Relaxed structures: In0.375Al0.625As0.1875P0.8125/GaAs on GaAs(001)

Each layer is strained to the substrate's lattice, and an alloy is one quasirandom cell.

A superlattice of the two layers (Al13As29Ga24In11P19), relaxed in r2SCAN:
96
Lattice="7.9917 0 0 0 7.9917 0 0 0 33.9107" pbc="T T T"
In 4.01 7.97 0.641
Al 0.02 4.021 0.707
Al 3.976 4.029 0.694
In 7.977 7.984 0.66
P 5.987 4.013 1.964
P 2.005 4.104 2.068
As 2.006 7.893 2.249
P 5.985 7.988 2.16
In 2.036 2.08 3.617
In 5.954 2.056 3.569
Al 2.004 5.916 3.626
In 5.991 5.947 3.607
P 0.102 5.958 5.043
P 3.896 5.96 5.05
P 4.013 2.016 5.175
As 7.973 2.012 5.173
Al 3.973 4.023 6.422
Al 7.985 7.903 6.419
Al 4.003 7.951 6.386
Al 0.025 4.065 6.455
P 5.987 4.115 7.666
P 5.986 7.872 7.714
P 2.006 4.002 7.772
As 2.006 7.986 7.828
In 5.996 2.032 9.104
Al 5.987 5.955 9.113
Al 1.998 2.075 9.158
Al 2.003 5.92 9.155
P 4.006 5.877 10.427
P 7.981 5.881 10.428
P 0.098 2.112 10.546
P 3.899 2.111 10.544
Al 0.02 4.036 11.92
Al 3.975 4.04 11.914
In 0.008 7.958 11.881
In 3.986 7.951 11.869
P 5.989 4.016 13.179
P 2.003 4.135 13.288
P 5.987 7.985 13.357
As 2.003 7.871 13.503
In 2.035 2.099 14.806
In 5.953 2.051 14.77
In 5.992 5.951 14.82
Al 2.002 5.9 14.889
P 0.082 5.953 16.285
P 3.916 5.953 16.287
P 4.004 2.024 16.363
As 7.98 2.024 16.364
Ga 0.017 7.923 17.63
Ga 3.979 7.97 17.595
Ga 3.992 4.006 17.657
Ga 0.004 4.054 17.695
As 2.007 7.977 19.044
As 5.985 7.96 19.011
As 2.007 4.004 19.077
As 5.985 4.021 19.064
Ga 1.998 1.99 20.446
Ga 5.995 1.985 20.417
Ga 2.008 5.997 20.471
Ga 5.983 6.002 20.47
As 4.003 1.992 21.842
As 7.985 1.993 21.841
As -0.001 5.997 21.859
As 3.996 5.997 21.878
Ga 3.997 0.007 23.262
Ga 7.99 0.003 23.256
Ga 3.998 3.987 23.261
Ga 7.989 3.992 23.255
As 1.997 0.004 24.656
As 5.995 0.002 24.659
As 1.997 3.992 24.666
As 5.995 3.993 24.669
Ga 1.997 1.99 26.067
Ga 5.995 1.991 26.068
Ga 1.998 6.002 26.065
Ga 5.994 6.001 26.066
As 0 1.983 27.467
As 3.996 1.984 27.468
As 3.997 6.01 27.471
As 7.991 6.01 27.471
Ga 0 3.993 28.84
Ga 3.995 3.994 28.842
Ga 3.999 0.005 28.905
Ga 7.989 0.005 28.904
As 1.996 3.995 30.229
As 5.995 3.988 30.229
As 1.997 0.008 30.313
As 5.995 0.013 30.328
Ga 1.998 2.039 31.681
Ga 5.994 2.048 31.706
Ga 1.993 5.962 31.664
Ga 5.998 5.951 31.663
As 3.996 5.885 33.042
As 0.014 2.114 33.099
As 3.981 2.112 33.097
As 7.991 5.89 33.062
